Relaxed structures from a DFT study of these cases:
- the Mo-O pair (Mo on Al's site and interstitial O) in CuAl2 (I4/mcm); θ phase structure, 96-site supercell
- Mo on Al's site in CuAl2 (I4/mcm); θ phase structure, 96-site supercell
- interstitial O in CuAl2 (I4/mcm); θ phase structure, 96-site supercell

They can include metastable forms, forms that only their symmetry keeps from distorting, and reference structures, such as a clean host or a free molecule. Many lattices were held, and may come from another functional. Learned potentials proposed many of the starting structures, and made any amorphous part.

A supercell with Mo in place of Al (63 Al, 32 Cu and 1 Mo atoms), relaxed in r2SCAN:
96
Lattice="0 -11.9845 0 11.9845 0 0 -5.9923 -5.9923 9.5887" pbc="T T T"
Al 3.956 -11.025 0
Al 9.962 -11.033 0
Al 0.967 -9.946 0
Al 6.947 -9.943 0
Al 5.038 -8.034 0
Al 11.038 -8.025 0
Al 7.822 -7.159 0
Al 2.076 -6.951 0
Mo 9.614 -5.367 0
Al 3.948 -5.019 0
Al 0.931 -3.972 0
Al 6.955 -3.943 0
Al 11.009 -2.065 0
Al 5.035 -2.029 0
Al 2.051 -0.945 0
Al 8.03 -0.921 0
Cu 0.01 -11.99 1.201
Cu 5.989 -11.973 1.198
Cu 3.008 -8.992 1.198
Cu 8.999 -9.017 1.21
Cu 0.035 -6.016 1.194
Cu 5.963 -5.982 1.21
Cu 2.991 -2.986 1.201
Cu 8.965 -2.961 1.194
Al -1.045 -4.041 2.27
Al 3.955 -12.936 2.405
Al 9.943 -12.939 2.407
Al 2.045 -11.026 2.405
Al 8.038 -11.037 2.414
Al 5.03 -9.951 2.395
Al -0.94 -9.945 2.405
Al 6.896 -8.085 2.442
Al 0.977 -8.021 2.404
Al 3.943 -6.942 2.414
Al 9.968 -6.916 2.385
Al 2.042 -5.037 2.407
Al 8.065 -5.013 2.385
Al 5.035 -3.936 2.405
Al 0.9 -2.096 2.393
Al 6.959 -2.019 2.404
Cu 0.016 -11.999 3.601
Cu 5.996 -11.986 3.592
Cu 2.995 -8.985 3.592
Cu 9.003 -8.963 3.588
Cu 0.017 -5.993 3.604
Cu 6.018 -5.978 3.588
Cu 2.981 -2.98 3.601
Cu 8.988 -2.979 3.604
Al -0.955 -14.026 4.797
Al 5.055 -14.027 4.786
Al 2.065 -12.916 4.797
Al 8.059 -12.914 4.794
Al -2.025 -11.014 4.794
Al 3.988 -10.993 4.81
Al 0.953 -9.926 4.786
Al 6.947 -9.944 4.792
Al -0.938 -8.035 4.803
Al 5.037 -8.033 4.792
Al 2.067 -6.921 4.794
Al 8.057 -6.924 4.792
Al -2.005 -5.001 4.779
Al 3.967 -5.021 4.794
Al 0.955 -3.952 4.797
Al 6.946 -3.934 4.803
Cu -2.998 -14.977 5.997
Cu 3.01 -14.955 6
Cu 0.026 -11.97 6
Cu 6.009 -11.985 5.985
Cu -3.011 -8.973 5.987
Cu 2.996 -8.972 5.985
Cu 0.004 -5.994 5.997
Cu 6.008 -6.007 5.987
Al 0.903 -14.077 7.147
Al -0.963 -15.943 7.194
Al 5.052 -15.937 7.184
Al 6.97 -14.014 7.185
Al -2.049 -12.934 7.174
Al 3.976 -12.908 7.203
Al -3.95 -11.03 7.182
Al 2.072 -11.005 7.203
Al -0.957 -9.929 7.184
Al 6.892 -8.088 7.196
Al 0.967 -8.011 7.185
Al -2.038 -6.943 7.184
Al 3.951 -6.947 7.182
Al -3.947 -5.034 7.184
Al 2.046 -5.045 7.174
Al 4.947 -10.034 7.319
Cu -2.985 -14.984 8.391
Cu 3.006 -15.01 8.379
Cu -0.029 -11.974 8.379
Cu 6.027 -12.008 8.395
Cu -3.001 -8.979 8.388
Cu 2.973 -8.954 8.395
Cu -0.004 -5.981 8.391
Cu 6.002 -5.998 8.388

A supercell with Mo in place of Cu (64 Al, 31 Cu and 1 Mo atoms), relaxed in r2SCAN:
96
Lattice="0 -11.9845 0 11.9845 0 0 -5.9923 -5.9923 9.5887" pbc="T T T"
Al 3.94 -11.019 0.004
Al 0.966 -9.933 0.004
Al 5.026 -8.044 0.004
Al 2.052 -6.958 0.004
Cu 0.031 -11.954 1.199
Cu 5.962 -11.954 1.199
Cu 2.996 -8.988 1.199
Cu 8.988 -8.988 1.199
Cu 0.031 -6.023 1.199
Cu 5.962 -6.023 1.199
Cu 2.996 -2.996 1.199
Mo 8.988 -2.996 1.199
Al 3.955 -12.942 2.407
Al 9.943 -12.895 2.412
Al 2.052 -11.019 2.393
Al 8.004 -10.996 2.418
Al -0.957 -9.948 2.407
Al 5.026 -9.933 2.393
Al 0.966 -8.044 2.393
Al 6.95 -8.029 2.407
Al 3.94 -6.958 2.393
Al 9.973 -6.981 2.418
Al 8.033 -5.082 2.412
Al 2.037 -5.035 2.407
Al -0.91 -3.951 2.412
Al 5.003 -3.981 2.418
Al 0.989 -2.011 2.418
Al 6.902 -2.041 2.412
Cu 0.001 -11.994 3.595
Cu 6.002 -11.984 3.595
Cu 2.996 -8.988 3.582
Cu 8.988 -8.988 3.608
Cu -0.01 -5.993 3.595
Cu 5.992 -5.982 3.595
Cu 2.996 -2.996 3.608
Cu 8.988 -2.996 3.697
Al -0.956 -14.008 4.845
Al 5.053 -14.03 4.786
Al 2.051 -12.92 4.813
Al 8.016 -12.94 4.845
Al -2.046 -11.045 4.786
Al 3.953 -11.042 4.754
Al 0.942 -9.945 4.754
Al 6.927 -9.934 4.813
Al -0.935 -8.043 4.813
Al 5.05 -8.032 4.754
Al 2.04 -6.934 4.754
Al 8.038 -6.932 4.786
Al 3.942 -5.057 4.813
Al -2.024 -5.036 4.845
Al 6.948 -3.969 4.845
Al 0.939 -3.946 4.786
Cu 2.996 -8.988 5.944
Cu -2.996 -14.981 6.042
Cu 2.996 -14.981 5.993
Cu -0.011 -11.974 5.993
Cu 5.982 -11.995 5.993
Cu -2.996 -8.988 5.993
Cu 0.011 -5.982 5.993
Cu 6.003 -6.003 5.993
Al 2.024 -11.029 7.141
Al 5.036 -9.961 7.141
Al 0.956 -8.016 7.141
Al 3.969 -6.948 7.141
Al -0.942 -15.937 7.232
Al 5.057 -15.926 7.173
Al 0.935 -14.035 7.173
Al 6.934 -14.024 7.232
Al -2.04 -12.927 7.232
Al 3.946 -12.924 7.2
Al -3.942 -11.049 7.173
Al -0.939 -9.939 7.2
Al 6.932 -8.038 7.2
Al -2.051 -6.927 7.173
Al -3.953 -5.05 7.232
Al 2.046 -5.053 7.2
Cu 2.996 -8.988 8.289
Cu -2.996 -14.981 8.403
Cu 2.996 -14.981 8.378
Cu 0.01 -11.985 8.391
Cu 5.993 -11.975 8.391
Cu -2.996 -8.988 8.378
Cu -0.001 -6.002 8.391
Cu 5.982 -5.992 8.391
Al 3.981 -16.988 9.568
Al 0.957 -15.94 9.579
Al 5.035 -14.021 9.579
Al 2.011 -12.973 9.568
Al 3.951 -11.074 9.574
Al -2.037 -11.027 9.579
Al -5.003 -9.973 9.568
Al 0.91 -9.943 9.574
Al -0.989 -8.004 9.568
Al 5.082 -8.033 9.574
Al -3.955 -6.95 9.579
Al 2.041 -6.902 9.574

A supercell with Mo in place of Al and interstitial O (63 Al, 32 Cu, 1 Mo and 1 O atoms), relaxed in r2SCAN:
97
Lattice="0 -11.9845 0 11.9845 0 0 -5.9923 -5.9923 9.5887" pbc="T T T"
Al 3.92 -11.06 0.001
Al 9.937 -11.036 0.001
Al 0.976 -10.016 0.005
Al 11.104 -8.078 0.018
Al 2.125 -6.998 0.013
Al 3.945 -5.044 0.001
Al 0.892 -4.039 0.014
Al 6.903 -3.877 0.018
Al 10.942 -2.104 0.014
Al 4.964 -2.02 0.005
Al 2.021 -0.975 0.003
Al 7.982 -0.871 0.013
Mo 10.14 -4.841 0.123
Cu -0.037 -12.049 1.193
Cu 5.949 -11.97 1.206
Cu 3.011 -9.032 1.206
Cu 8.997 -8.936 1.168
Cu 0.146 -6.071 1.247
Cu 6.045 -5.984 1.168
Cu 2.932 -3.033 1.193
Cu 8.909 -2.85 1.247
Al 10.008 -6.869 2.331
Al 8.112 -4.973 2.331
Al 3.934 -12.961 2.41
Al 9.894 -12.858 2.443
Al 2.02 -11.046 2.41
Al 8.006 -10.964 2.389
Al -0.963 -9.96 2.38
Al 5.043 -9.937 2.4
Al 0.988 -8.071 2.43
Al 6.935 -8.046 2.376
Al 4.016 -6.974 2.389
Al 2.122 -5.086 2.443
Al 5.021 -3.959 2.38
Al 6.91 -2.008 2.43
Al -0.953 -3.949 2.467
Al 0.956 -2.04 2.451
Cu -0.004 -11.97 3.606
Cu 5.988 -11.964 3.594
Cu 3.017 -8.992 3.594
Cu 9.013 -8.93 3.557
Cu 0.047 -5.999 3.634
Cu 6.051 -5.967 3.557
Cu 3.011 -3 3.606
Cu 8.982 -2.949 3.634
Al -0.958 -14.018 4.795
Al 5.068 -14.044 4.759
Al 2.039 -12.941 4.772
Al 8.03 -12.906 4.821
Al -2.04 -11.007 4.78
Al 3.949 -11.032 4.8
Al 0.937 -9.912 4.759
Al 6.956 -9.931 4.792
Al -0.95 -8.011 4.792
Al 5.05 -8.025 4.792
Al 2.074 -6.951 4.821
Al 8.065 -6.916 4.761
Al -2.011 -5.007 4.807
Al 3.974 -5.037 4.78
Al 0.963 -3.954 4.795
Al 6.97 -3.946 4.792
Cu -3.002 -14.971 6.017
Cu 3.001 -14.959 5.997
Cu 0.022 -11.979 5.997
Cu 5.975 -11.976 5.992
Cu -2.992 -8.967 5.963
Cu 3.004 -9.006 5.992
Cu 0.009 -5.998 6.017
Cu 6.014 -5.989 5.963
Al -3.935 -11.039 7.148
Al 6.936 -8.044 7.128
Al 3.941 -6.931 7.148
Al -0.998 -15.979 7.189
Al 5.044 -15.968 7.18
Al 0.874 -14.107 7.161
Al 6.963 -14.056 7.191
Al 4.117 -13.072 7.221
Al -2.048 -12.949 7.187
Al 1.909 -10.864 7.221
Al -0.987 -9.936 7.18
Al 0.925 -8.018 7.191
Al -2.057 -6.952 7.181
Al -3.956 -5.053 7.181
Al 2.032 -5.044 7.187
Al 5.048 -9.932 7.275
O 2.972 -12.008 8.209
Cu -2.992 -15.02 8.403
Cu 2.998 -15.036 8.38
Cu 6.105 -12.063 8.394
Cu -0.055 -11.983 8.38
Cu -3.055 -9.008 8.379
Cu 2.917 -8.875 8.394
Cu 5.973 -6.052 8.379
Cu -0.04 -5.988 8.403
Al 2.031 -12.95 9.539
Al 0.947 -15.933 9.581
Al -0.953 -14.034 9.581

A supercell with Mo in place of Al and interstitial O (63 Al, 32 Cu, 1 Mo and 1 O atoms), relaxed in r2SCAN:
97
Lattice="0 -11.9845 0 11.9845 0 0 -5.9923 -5.9923 9.5887" pbc="T T T"
Al 9.96 -11.012 0.002
Al 7.7 -7.281 0.013
Mo 9.481 -5.5 -0.001
Al 3.969 -5.021 0.002
Al 1.074 -4.094 0.052
Al 10.887 -1.922 0.052
Cu 5.986 -11.955 1.202
Cu 0.01 -11.918 1.201
Cu 3.025 -8.995 1.202
Cu 8.991 -9.01 1.213
Cu 0.057 -6.11 1.19
Cu 5.97 -5.989 1.213
O -0.039 -3.035 1.193
Cu 3.063 -2.986 1.201
Cu 8.87 -2.939 1.19
Al -1.222 -4.218 2.113
Al 1.052 -1.944 2.337
Al 3.967 -12.931 2.408
Al 9.865 -12.857 2.436
Al 2.049 -11.014 2.408
Al 7.992 -10.993 2.426
Al 5.028 -9.953 2.42
Al -0.949 -9.925 2.416
Al 0.993 -8.049 2.416
Al 3.987 -6.988 2.426
Al 9.961 -6.951 2.388
Al 2.123 -5.116 2.436
Al 8.03 -5.02 2.388
Al 5.055 -3.946 2.416
Al 6.932 -2.003 2.416
Al 6.884 -8.097 2.5
Cu 0.007 -12.019 3.592
Cu 5.987 -11.982 3.61
Cu 2.999 -8.994 3.61
Cu 9 -8.958 3.604
Cu 0.018 -5.955 3.576
Cu 6.023 -5.98 3.604
Cu 2.962 -2.989 3.592
Cu 9.026 -2.978 3.576
Al -0.956 -14.017 4.805
Al 5.054 -14.031 4.783
Al 2.087 -12.894 4.81
Al 8.054 -12.923 4.795
Al -2.023 -11.012 4.798
Al 3.992 -10.989 4.833
Al 0.95 -9.927 4.783
Al 6.951 -9.949 4.824
Al -0.938 -8.027 4.8
Al 5.032 -8.029 4.824
Al 2.058 -6.927 4.795
Al 8.056 -6.925 4.809
Al -2.011 -5.007 4.758
Al 3.969 -5.019 4.798
Al 0.963 -3.952 4.805
Al 6.954 -3.934 4.8
Cu -3.001 -14.984 5.976
Cu 3.012 -14.955 5.99
Cu 0.026 -11.968 5.99
Cu 6.015 -11.986 6.001
Cu -3.006 -8.976 6.001
Cu 2.994 -8.966 6.001
Cu -0.003 -5.997 5.976
Cu 6.005 -6.003 6.001
Al 0.899 -14.082 7.099
Al -0.976 -15.956 7.16
Al 5.054 -15.933 7.188
Al 6.971 -14.014 7.192
Al -2.036 -12.946 7.168
Al 3.98 -12.909 7.18
Al -3.932 -11.05 7.167
Al 2.072 -11.001 7.18
Al -0.953 -9.926 7.188
Al 6.889 -8.092 7.19
Al 0.967 -8.01 7.192
Al -2.038 -6.941 7.181
Al 3.931 -6.928 7.167
Al -3.945 -5.034 7.181
Al 2.034 -5.032 7.168
Al 4.937 -10.044 7.342
Cu -2.978 -14.98 8.379
Cu 3.006 -14.993 8.373
Cu -0.012 -11.974 8.373
Cu 6.017 -11.984 8.414
Cu -3.02 -8.976 8.399
Cu 2.996 -8.964 8.414
Cu 0 -5.974 8.379
Cu 6.005 -6.016 8.399
Al -2.002 -16.982 9.581
Al 0.95 -15.952 9.578
Al -5 -15.928 9.579
Al -0.971 -14.031 9.578
Al 5.053 -14.041 9.571
Al -3.902 -12.957 9.586
Al 0.94 -9.927 9.571
Al -0.948 -7.996 9.579
Al -3.872 -6.868 9.557
Al 2.023 -6.898 9.586

A supercell with Mo in place of Al and interstitial O (63 Al, 32 Cu, 1 Mo and 1 O atoms), relaxed in r2SCAN:
97
Lattice="0 -11.9845 0 11.9845 0 0 -5.9923 -5.9923 9.5887" pbc="T T T"
Al 9.956 -11.025 0.014
Al 0.961 -9.945 0.004
Al 6.947 -9.943 0.001
Al 5.037 -8.034 0.001
Al 7.846 -7.135 0.019
Al 2.079 -6.951 0
Al 3.955 -5.025 0.014
Al 5.036 -2.035 0.004
Al 8.03 -0.917 0
Cu 0.009 -11.985 1.201
Cu 5.987 -11.979 1.192
Cu 3.002 -8.993 1.192
Cu 8.994 -9.002 1.224
Cu 0.027 -6.016 1.191
Cu 5.979 -5.987 1.224
Cu 2.996 -2.987 1.201
Cu 8.965 -2.969 1.191
Al -0.985 -3.981 2.222
Al 3.958 -12.938 2.393
Al 9.953 -12.929 2.394
Al 8.034 -11.052 2.403
Al 2.042 -11.022 2.393
Al 5.004 -9.977 2.391
Al -0.939 -9.948 2.408
Al 6.85 -8.131 2.425
Al 0.981 -8.026 2.398
Al 10.016 -6.951 2.396
Al 3.928 -6.946 2.403
Al 2.052 -5.028 2.394
Al 8.029 -4.965 2.396
Al 5.032 -3.935 2.408
Al 0.927 -2.069 2.392
Al 6.955 -2.015 2.398
Cu 0.025 -11.999 3.601
Cu 5.989 -11.984 3.588
Cu 2.996 -8.992 3.588
Cu 9.008 -9.031 3.593
Cu 0.074 -5.997 3.594
Cu 5.949 -5.973 3.593
Cu 2.982 -2.971 3.601
Cu 8.984 -2.922 3.594
O 8.986 -5.995 3.727
Al -1.869 -4.865 4.724
Al -0.95 -14.011 4.791
Al 5.021 -13.986 4.787
Al 2.067 -12.914 4.801
Al 8.056 -12.9 4.797
Al -2.012 -11.029 4.806
Al 3.987 -10.994 4.81
Al 0.995 -9.96 4.787
Al 6.947 -9.952 4.796
Al -0.876 -8.102 4.812
Al 5.029 -8.034 4.796
Al 7.896 -7.085 4.793
Al 2.08 -6.925 4.797
Al 3.952 -5.008 4.806
Al 0.969 -3.946 4.791
Al 6.879 -3.873 4.812
Cu -3.004 -15.007 5.984
Cu 3.006 -14.949 6.007
Cu 0.032 -11.975 6.007
Cu 6.013 -11.973 5.984
Cu -2.992 -8.963 5.991
Cu 3.008 -8.967 5.984
Cu -0.027 -6 5.984
Cu 6.018 -5.988 5.991
Al -0.951 -15.932 7.216
Al 5.041 -15.94 7.198
Al 0.917 -14.064 7.16
Al 6.977 -14.012 7.181
Al -2.046 -12.948 7.168
Al 3.979 -12.906 7.205
Al -3.935 -11.035 7.178
Al 2.074 -11.002 7.205
Al -0.959 -9.94 7.198
Al 6.872 -8.108 7.233
Al 0.969 -8.003 7.181
Al -2.047 -6.951 7.207
Al 3.946 -6.931 7.178
Al -3.955 -5.043 7.207
Al 2.032 -5.042 7.168
Al 4.94 -10.041 7.329
Cu -2.988 -14.99 8.387
Cu 2.999 -15.005 8.391
Cu -0.025 -11.982 8.391
Cu 6.043 -12.016 8.391
Cu -3.002 -8.992 8.394
Cu 2.965 -8.937 8.391
Cu -0.009 -5.984 8.387
Cu 5.989 -5.999 8.394
Mo 3.638 -11.343 9.547
Al -2.032 -17.012 9.583
Al 5.055 -14.022 9.568
Al -5.062 -9.969 9.582
Al 0.959 -9.926 9.568
Al 5.011 -8.059 9.582
Al -3.957 -6.953 9.579
